Relaxed structures: Cu3Au(111) on B2O3(01−11) (trigonal boria structure)

The metal film is strained to fit the substrate, and the learned potential PET-MAD placed it. DFT then relaxed the substrate's upper half and the film's two nearest planes, with the rest of the film rigid.

The interface (20 Au, 54 B, 60 Cu and 81 O atoms), relaxed in r2SCAN+rVV10:
215
Lattice="2.1619 9.0341 0 -12.9715 0 0 0 0 29.2386" pbc="T T F"
O -11.2 1.654 5.5
O -6.876 1.654 5.5
O -2.552 1.654 5.5
O -9.105 8.329 5.776
O -4.781 8.329 5.776
O -0.458 8.329 5.776
B -10.619 0.506 5.929
B -6.295 0.506 5.929
B -1.971 0.506 5.929
O -8.33 3.383 6.043
O -4.006 3.383 6.043
O 0.318 3.383 6.043
B -8.817 4.572 6.436
B -4.493 4.572 6.436
B -0.169 4.572 6.436
O -10.181 4.724 6.381
O -5.858 4.724 6.381
O -1.534 4.724 6.381
B -11.759 2.461 6.46
B -7.436 2.461 6.46
B -3.112 2.461 6.46
O -9.509 0.568 6.755
O -5.186 0.568 6.755
O -0.862 0.568 6.755
O -8.018 5.652 6.752
O -3.695 5.652 6.752
O 0.629 5.652 6.752
B -10.969 5.764 6.763
B -6.646 5.764 6.763
B -2.322 5.764 6.763
B -9.37 7.736 6.985
B -5.046 7.736 6.985
B -0.722 7.736 6.985
O -10.468 6.954 7.182
O -6.144 6.954 7.182
O -1.82 6.954 7.182
O -11.453 2.213 7.79
O -7.129 2.213 7.79
O -2.806 2.213 7.79
B -9.818 0.044 7.98
B -5.494 0.044 7.98
B -1.17 0.044 7.98
O -8.699 8.184 8.108
O -4.375 8.184 8.108
O -0.051 8.184 8.108
O -8.79 3.432 8.932
O -4.467 3.432 8.932
O -0.143 3.432 8.932
B -12.043 2.578 8.971
B -7.719 2.578 8.971
B -3.395 2.578 8.971
O -9.113 0.453 9.068
O -4.789 0.453 9.068
O -0.466 0.453 9.068
O -10.483 4.891 9.532
O -6.159 4.891 9.532
O -1.835 4.891 9.532
B -9.447 4.095 9.93
B -5.123 4.095 9.93
B -0.8 4.095 9.93
O -8.012 6.233 9.938
O -3.688 6.233 9.938
O 0.635 6.233 9.938
B -10.973 6.078 9.995
B -6.649 6.078 9.995
B -2.326 6.078 9.995
O -11.463 2.162 10.153
O -7.139 2.162 10.153
O -2.815 2.162 10.153
O -10.175 7.146 10.323
O -1.527 7.147 10.32
O -5.852 7.15 10.312
B -8.81 7.296 10.272
B -4.487 7.298 10.265
B -0.162 7.298 10.27
B -9.417 0.201 10.391
B -5.095 0.2 10.391
B -0.767 0.201 10.392
O -8.308 8.461 10.787
O -3.985 8.46 10.786
O 0.342 8.46 10.789
O -9.116 3.874 11.242
O -4.786 3.875 11.239
O -0.459 3.884 11.239
B -12.02 1.733 11.335
B -7.702 1.734 11.335
B -3.372 1.724 11.331
O -8.758 0.865 11.385
O -4.432 0.86 11.383
O -0.104 0.863 11.385
O -10.846 5.19 12.22
O -6.515 5.21 12.187
O -2.195 5.199 12.212
B -9.807 4.29 12.337
B -5.486 4.3 12.322
B -1.152 4.304 12.329
O -11.424 2.112 12.513
O -7.114 2.113 12.513
O -2.769 2.089 12.505
O -8.298 6.434 13.113
O -3.988 6.393 13.171
O 0.347 6.398 13.166
B -11.527 5.616 13.345
B -2.897 5.598 13.336
B -7.194 5.661 13.305
O -5.181 3.77 13.546
O -0.827 3.767 13.548
O -9.48 3.765 13.561
B -8.806 7.603 13.581
B -4.489 7.586 13.585
B -0.163 7.577 13.602
O -10.18 7.707 13.6
O -5.861 7.713 13.578
O -1.535 7.685 13.605
B -3.07 1.817 13.824
B -11.741 1.858 13.832
B -7.437 1.879 13.835
O -3.699 8.634 13.944
B -6.654 8.792 13.912
B -2.335 8.77 13.899
B 1.987 8.784 13.905
O -8.021 8.645 13.973
O 0.623 8.631 13.965
O -4.007 0.943 14.242
O -12.666 0.965 14.239
O -8.333 0.966 14.267
B -10.555 3.819 14.429
B -1.924 3.777 14.384
B -6.274 3.853 14.385
O -2.66 4.938 14.516
O -11.265 5.003 14.545
O -6.935 5.061 14.511
O -11.158 2.641 14.809
O -2.458 2.583 14.789
O -6.886 2.701 14.795
Au -9.317 4.305 17.238
Au -1.091 6.118 17.222
Au -5.843 7.903 17.222
Au -12.773 0.675 17.272
Cu -2.151 1.692 17.327
Cu -10.971 2.412 17.265
Au -4.567 2.505 17.288
Cu -11.665 5.305 17.302
Cu -7.521 6.044 17.325
Cu 0.71 7.834 17.337
Cu -8.203 8.87 17.333
Cu -6.186 0.576 17.358
Cu -8.627 1.57 17.352
Cu -0.428 3.437 17.385
Cu -6.924 3.475 17.355
Cu -2.772 4.26 17.378
Cu -5.175 5.214 17.366
Cu -9.918 7.023 17.352
Cu -3.444 7.096 17.352
Cu -1.687 8.814 17.356
Cu -8.814 0.108 19.44
Au -2.318 0.122 19.445
Cu -11.197 1.027 19.433
Cu -4.704 1.008 19.45
Au -7.079 1.913 19.447
Cu -0.596 1.931 19.444
Cu -9.459 2.817 19.425
Au -11.824 3.729 19.43
Cu -10.116 5.541 19.441
Cu -6.013 6.441 19.447
Cu -1.887 7.339 19.447
Cu -2.987 2.824 19.461
Cu -5.362 3.737 19.454
Cu -7.751 4.632 19.456
Cu -1.248 4.649 19.456
Au -3.628 5.549 19.466
Cu 0.474 6.434 19.451
Au -8.38 7.339 19.458
Cu -10.758 8.245 19.456
Cu -4.296 8.237 19.47
Cu -7.301 0.434 21.594
Cu -0.815 0.434 21.594
Au -9.679 1.338 21.594
Cu -3.193 1.338 21.594
Cu -12.057 2.241 21.594
Cu -5.571 2.241 21.594
Cu -7.949 3.144 21.594
Au -1.464 3.144 21.594
Cu -10.328 4.048 21.594
Cu -3.842 4.048 21.594
Au -6.22 4.951 21.594
Cu 0.266 4.951 21.594
Cu -8.598 5.855 21.594
Cu -2.112 5.854 21.594
Au -10.976 6.758 21.594
Cu -4.49 6.758 21.594
Cu -6.868 7.661 21.594
Cu -0.383 7.661 21.594
Cu -9.246 8.565 21.594
Au -2.761 8.565 21.594
Au -12.417 0.735 23.74
Cu -5.932 0.735 23.74
Cu -8.31 1.639 23.74
Cu -1.824 1.639 23.74
Cu -10.688 2.542 23.74
Au -4.202 2.542 23.74
Cu -6.58 3.445 23.74
Cu -0.094 3.445 23.74
Au -8.958 4.349 23.74
Cu -2.473 4.349 23.74
Cu -11.336 5.252 23.74
Cu -4.851 5.252 23.74
Cu -7.229 6.156 23.74
Au -0.743 6.156 23.74
Cu -9.607 7.059 23.74
Cu -3.121 7.059 23.74
Au -5.499 7.963 23.74
Cu 0.986 7.963 23.74
Cu -7.877 8.866 23.74
Cu -1.392 8.866 23.74

The substrate's slab alone (54 B and 81 O atoms), relaxed in r2SCAN+rVV10:
135
Lattice="2.1619 9.0341 0 -12.9715 0 0 0 0 29.2386" pbc="T T F"
O -11.2 1.654 5.5
O -6.876 1.654 5.5
O -2.552 1.654 5.5
O -9.105 8.329 5.776
O -4.781 8.329 5.776
O -0.458 8.329 5.776
B -10.619 0.506 5.929
B -6.295 0.506 5.929
B -1.971 0.506 5.929
O -8.33 3.383 6.043
O -4.006 3.383 6.043
O 0.318 3.383 6.043
B -8.817 4.572 6.436
B -4.493 4.572 6.436
B -0.169 4.572 6.436
O -10.181 4.724 6.381
O -5.858 4.724 6.381
O -1.534 4.724 6.381
B -11.759 2.461 6.46
B -7.436 2.461 6.46
B -3.112 2.461 6.46
O -9.509 0.568 6.755
O -5.186 0.568 6.755
O -0.862 0.568 6.755
O -8.018 5.652 6.752
O -3.695 5.652 6.752
O 0.629 5.652 6.752
B -10.969 5.764 6.763
B -6.646 5.764 6.763
B -2.322 5.764 6.763
B -9.37 7.736 6.985
B -5.046 7.736 6.985
B -0.722 7.736 6.985
O -10.468 6.954 7.182
O -6.144 6.954 7.182
O -1.82 6.954 7.182
O -11.453 2.213 7.79
O -7.129 2.213 7.79
O -2.806 2.213 7.79
B -9.818 0.044 7.98
B -5.494 0.044 7.98
B -1.17 0.044 7.98
O -8.699 8.184 8.108
O -4.375 8.184 8.108
O -0.051 8.184 8.108
O -8.79 3.432 8.932
O -4.467 3.432 8.932
O -0.143 3.432 8.932
B -12.043 2.578 8.971
B -7.719 2.578 8.971
B -3.395 2.578 8.971
O -9.113 0.453 9.068
O -4.789 0.453 9.068
O -0.466 0.453 9.068
O -10.483 4.891 9.532
O -6.159 4.891 9.532
O -1.835 4.891 9.532
B -9.447 4.095 9.93
B -5.123 4.095 9.93
B -0.8 4.095 9.93
O -8.012 6.233 9.938
O -3.688 6.233 9.938
O 0.635 6.233 9.938
B -10.973 6.078 9.995
B -6.649 6.078 9.995
B -2.326 6.078 9.995
O -11.463 2.162 10.153
O -7.139 2.162 10.153
O -2.815 2.162 10.153
O -10.175 7.152 10.309
O -5.851 7.152 10.309
O -1.527 7.152 10.309
B -8.81 7.3 10.263
B -4.486 7.3 10.263
B -0.162 7.3 10.263
B -9.415 0.202 10.393
B -5.091 0.202 10.393
B -0.767 0.202 10.393
O -8.306 8.461 10.788
O -3.982 8.461 10.788
O 0.342 8.461 10.788
O -9.11 3.875 11.238
O -4.786 3.875 11.238
O -0.463 3.875 11.238
B -12.025 1.74 11.34
B -7.701 1.74 11.34
B -3.377 1.74 11.34
O -8.756 0.865 11.387
O -4.432 0.865 11.387
O -0.108 0.865 11.387
O -10.841 5.208 12.191
O -6.517 5.208 12.191
O -2.193 5.208 12.191
B -9.808 4.301 12.323
B -5.484 4.301 12.323
B -1.16 4.301 12.323
O -11.442 2.121 12.519
O -7.118 2.121 12.519
O -2.794 2.121 12.519
O -8.297 6.427 13.112
O -3.974 6.427 13.112
O 0.35 6.427 13.112
B -11.519 5.652 13.313
B -7.196 5.652 13.313
B -2.872 5.652 13.313
O -9.506 3.777 13.55
O -5.182 3.777 13.55
O -0.858 3.777 13.55
B -8.8 7.614 13.538
B -4.476 7.614 13.538
B -0.152 7.614 13.538
O -10.173 7.727 13.546
O -5.849 7.727 13.546
O -1.525 7.727 13.546
B -11.752 1.88 13.849
B -7.428 1.88 13.849
B -3.105 1.88 13.849
O -8.011 8.65 13.934
O -3.688 8.65 13.934
O 0.636 8.65 13.934
B -6.648 8.806 13.871
B -2.324 8.806 13.871
B 2 8.806 13.871
O -12.647 0.96 14.269
O -8.323 0.96 14.269
O -3.999 0.96 14.269
B -10.616 3.842 14.373
B -6.292 3.841 14.373
B -1.968 3.842 14.373
O -11.263 5.054 14.521
O -6.939 5.054 14.521
O -2.616 5.054 14.521
O -11.199 2.695 14.806
O -6.875 2.695 14.806
O -2.551 2.695 14.806

The strained film alone (20 Au and 60 Cu atoms), relaxed in r2SCAN+rVV10:
80
Lattice="2.1619 9.0341 0 -12.9715 0 0 0 0 29.2386" pbc="T T F"
Au 0.035 0.691 17.031
Au -4.721 2.498 17.031
Au -9.477 4.305 17.031
Au -1.262 6.112 17.031
Au -6.018 7.919 17.031
Cu -6.372 0.61 17.113
Cu -8.784 1.602 17.119
Cu -2.316 1.683 17.115
Cu -11.128 2.417 17.113
Cu -0.569 3.409 17.119
Cu -7.072 3.49 17.115
Cu -2.913 4.224 17.113
Cu -5.325 5.216 17.119
Cu 1.143 5.297 17.115
Cu -7.669 6.03 17.113
Cu -10.081 7.022 17.119
Cu -3.613 7.104 17.115
Cu 0.546 7.837 17.113
Cu -1.866 8.829 17.119
Cu -8.369 8.91 17.115
Cu -8.997 0.124 19.217
Au -2.499 0.117 19.222
Cu -11.395 1.016 19.23
Cu -4.886 1.013 19.217
Au -7.255 1.924 19.222
Cu -0.782 1.931 19.217
Cu -9.642 2.82 19.217
Cu -3.18 2.823 19.23
Au -12.011 3.731 19.222
Cu -5.538 3.737 19.217
Cu -7.936 4.63 19.23
Cu -1.426 4.627 19.217
Cu -10.294 5.544 19.217
Au -3.796 5.537 19.222
Cu -6.183 6.433 19.217
Cu 0.279 6.437 19.23
Au -8.552 7.344 19.222
Cu -2.079 7.351 19.217
Cu -10.939 8.24 19.217
Cu -4.477 8.243 19.23
Cu -7.466 0.44 21.366
Cu -0.98 0.44 21.366
Au -9.844 1.344 21.366
Cu -3.358 1.344 21.366
Cu -12.222 2.247 21.366
Cu -5.736 2.247 21.366
Cu -8.114 3.15 21.366
Au -1.629 3.15 21.366
Cu -10.493 4.054 21.366
Cu -4.007 4.054 21.366
Au -6.385 4.957 21.366
Cu 0.101 4.957 21.366
Cu -8.763 5.861 21.366
Cu -2.277 5.861 21.366
Au -11.141 6.764 21.366
Cu -4.655 6.764 21.366
Cu -7.033 7.667 21.366
Cu -0.548 7.667 21.366
Cu -9.412 8.571 21.366
Au -2.926 8.571 21.366
Au -12.582 0.741 23.511
Cu -6.097 0.741 23.511
Cu -8.475 1.645 23.511
Cu -1.989 1.645 23.511
Cu -10.853 2.548 23.511
Au -4.367 2.548 23.511
Cu -6.745 3.451 23.511
Cu -0.259 3.451 23.511
Au -9.123 4.355 23.511
Cu -2.638 4.355 23.511
Cu -11.501 5.258 23.511
Cu -5.016 5.258 23.511
Cu -7.394 6.162 23.511
Au -0.908 6.162 23.511
Cu -9.772 7.065 23.511
Cu -3.286 7.065 23.511
Au -5.664 7.969 23.511
Cu 0.821 7.969 23.511
Cu -8.042 8.872 23.511
Cu -1.557 8.872 23.511
